Relaxed structures from a DFT study of the aqueous equilibrium [Ru(H2O)6]²⁺ + C3H3N2⁻ ⇌ [Ru(C3H4N2)(OH)(H2O)4]⁺ + H2O; ligand, in any protonation state: imidazole

They can include metastable forms and fragments. Learned potentials proposed many of the starting structures.

A dissolved species with 12 outer waters (3 C, 27 H, 2 N and 12 O atoms, charge -1, singlet), relaxed in B3LYP-D4 in a continuum of water:
44
pbc="F F F"
C -2.275 0.273 -0.779
C -1.394 -0.346 -1.648
N -0.613 -1.226 -0.927
C -1.057 -1.113 0.336
N -2.052 -0.218 0.491
H -3.043 1.02 -0.98
H -1.276 -0.223 -2.724
H -0.633 -1.676 1.17
O 0.621 -2.977 -2.681
H 0.193 -2.418 -1.972
H 1.525 -3.148 -2.34
O 2.176 0.916 -2.852
H 1.747 0.308 -3.499
H 2.311 0.345 -2.059
O 0.928 -0.96 -4.513
H 1.494 -1.278 -5.232
H 0.834 -1.733 -3.896
O 0.97 2.875 1.018
H 0.721 2.744 0.072
H 0.203 2.534 1.529
O -4.109 -0.176 2.301
H -3.332 -0.225 1.663
H -4.132 -1.039 2.74
O 2.22 -0.76 -0.656
H 1.251 -0.936 -0.729
H 2.345 -0.269 0.198
O 2.559 0.686 1.62
H 2.008 0.304 2.341
H 2.073 1.514 1.381
O 3.207 -3.149 -1.49
H 3.921 -2.978 -2.123
H 2.974 -2.261 -1.12
O 0.234 2.438 -1.621
H 0.936 1.932 -2.104
H -0.481 1.786 -1.506
O -1.052 1.567 2.45
H -1.806 1.821 3.031
H -1.458 0.971 1.771
O -3.413 1.936 3.884
H -3.352 1.655 4.81
H -3.736 1.138 3.392
O 0.737 -0.197 3.557
H 0.054 0.451 3.248
H 0.971 0.091 4.451

A dissolved species (3 C, 13 H, 2 N, 5 O and 1 Ru atoms, charge +1, singlet), relaxed in B3LYP-D4 in a continuum of water:
24
pbc="F F F"
Ru 0.197 -0.126 1.018
C -1.224 -0.136 -2.96
C -1.312 -0.462 -1.629
N -0.207 0.049 -0.965
C 0.533 0.671 -1.881
N -0.056 0.575 -3.095
H -1.877 -0.345 -3.803
H -2.083 -1.022 -1.107
H 1.475 1.183 -1.702
O 0.679 -0.357 3.157
O 0.673 2.028 1.146
O -0.263 -2.141 1.061
O -1.857 0.196 1.543
O 2.273 -0.476 0.576
H -0.314 -2.491 0.16
H 0.43 -1.24 3.478
H 1.624 2.207 1.064
H 2.4 -1.176 -0.086
H -2.36 0.73 0.906
H -2.292 -0.676 1.538
H 0.214 0.261 3.743
H 0.262 2.557 0.443
H 0.312 0.967 -3.96
H 2.771 -0.776 1.355

A dissolved species (3 C, 13 H, 2 N, 5 O and 1 Ru atoms, charge +1, singlet), relaxed in B3LYP-D4 in a continuum of water:
24
pbc="F F F"
Ru 0.191 -0.075 0.981
C -0.085 0.34 -3.217
C 0.583 0.44 -2.022
N -0.252 0.012 -1.001
C -1.402 -0.341 -1.572
N -1.331 -0.153 -2.911
H 0.213 0.572 -4.236
H 1.595 0.784 -1.826
H -2.28 -0.724 -1.059
O 0.705 -0.218 3.12
O 0.972 2 0.93
O -0.573 -1.986 1.166
O -1.753 0.653 1.514
O 2.151 -0.841 0.525
H -0.716 -2.372 0.29
H 0.46 -1.09 3.474
H 1.572 2.201 1.666
H 2.103 -1.756 0.201
H -2.149 1.259 0.866
H -2.366 -0.102 1.56
H 0.237 0.419 3.684
H 1.482 2.213 0.132
H -2.079 -0.349 -3.573
H 2.722 -0.886 1.309

A dissolved species (3 C, 13 H, 2 N, 5 O and 1 Ru atoms, charge +1, singlet), relaxed in B3LYP-D4 in a continuum of water:
24
pbc="F F F"
Ru 0.374 0.954 0.037
C -0.672 -3.081 0.715
C -0.039 -1.907 1.045
N -0.302 -0.962 0.065
C -1.078 -1.558 -0.84
N -1.319 -2.838 -0.473
H -0.714 -4.046 1.213
H 0.58 -1.679 1.907
H -1.473 -1.102 -1.744
O -1.558 1.725 -0.493
O 1.154 3.015 0.052
O 2.33 0.27 0.616
O -0.093 1.274 2.027
O 0.961 0.753 -2.085
H -1.883 -3.504 -0.996
H -2.136 1.118 -0.985
H -2.051 1.936 0.32
H 1.019 3.432 0.919
H 0.72 3.611 -0.58
H 2.378 0.174 1.583
H 3.03 0.906 0.396
H -0.591 0.523 2.378
H 0.331 1.156 -2.704
H 1.032 -0.171 -2.374

A dissolved species (3 C, 13 H, 2 N, 5 O and 1 Ru atoms, charge +1, singlet), relaxed in B3LYP-D4 in a continuum of water:
24
pbc="F F F"
Ru 0.213 0.526 0.817
C -0.206 -1.535 -2.848
C 0.513 -0.816 -1.925
N -0.305 -0.524 -0.844
C -1.495 -1.056 -1.112
N -1.465 -1.674 -2.316
H 0.065 -1.95 -3.815
H 1.55 -0.493 -1.961
H -2.373 -1.015 -0.472
O 0.774 1.714 2.585
O -1.539 1.624 0.804
O 1.294 1.942 -0.393
O 2.103 -0.606 1.003
O -0.882 -0.859 2.037
H -1.943 1.598 -0.075
H -1.773 -0.48 2.139
H 2.074 -1.478 0.578
H 1.348 2.82 0.019
H 0.02 2.226 2.923
H -2.249 -2.159 -2.747
H -0.538 -0.942 2.942
H 1.08 1.19 3.344
H 2.848 -0.151 0.578
H 0.887 2.099 -1.261

A dissolved species with 12 outer waters (3 C, 37 H, 2 N, 17 O and 1 Ru atoms, charge +1, singlet), relaxed in B3LYP-D4 in a continuum of water:
60
pbc="F F F"
Ru 0.314 -0.379 0.247
C -0.714 0.514 -3.751
C -0.967 -0.022 -2.512
N 0.136 0.185 -1.699
C 1.035 0.831 -2.442
N 0.551 1.046 -3.685
H -1.316 0.561 -4.655
H -1.857 -0.528 -2.149
H 2.018 1.154 -2.113
O 0.512 -0.974 2.368
O 1.066 1.595 0.808
O -0.436 -2.291 -0.253
O -1.696 0.263 0.694
O 2.347 -1.035 -0.1
H -0.424 -2.401 -1.214
H -0.103 -1.697 2.657
H 2.019 1.671 0.557
H 2.407 -1.872 -0.629
H -2.089 0.91 0.053
H -2.286 -0.532 0.708
H 0.369 -0.187 2.95
H 0.598 2.31 0.296
H 1.053 1.529 -4.449
H 2.747 -1.284 0.774
O 3.628 1.408 -0.127
H 4.343 1.383 0.528
H 3.371 0.469 -0.263
O -2.377 1.702 2.933
H -2.147 1.108 2.176
H -2.895 1.151 3.541
O -2.711 2.294 -0.751
H -3.25 2.211 -1.551
H -3.273 2.743 -0.066
O 3.141 -1.612 2.419
H 3.29 -2.558 2.571
H 2.178 -1.468 2.594
O -1.01 -3.155 2.894
H -1.756 -2.946 2.29
H -0.404 -3.691 2.34
O -3.906 3.43 1.398
H -3.438 2.848 2.045
H -4.849 3.251 1.53
O -0.235 3.45 -0.633
H -1.148 3.089 -0.744
H -0.351 4.297 -0.178
O 0.761 -4.251 0.862
H 0.324 -5.069 0.584
H 0.256 -3.491 0.388
O 0.382 1.506 3.495
H -0.582 1.685 3.453
H 0.696 1.713 2.585
O 2.52 -3.514 -1.194
H 3.421 -3.863 -1.12
H 2.02 -3.925 -0.45
O 1.883 2.379 -5.833
H 2.129 3.295 -5.624
H 2.718 1.959 -6.093
O -2.715 -2.219 0.863
H -1.858 -2.348 0.308
H -3.438 -2.629 0.367
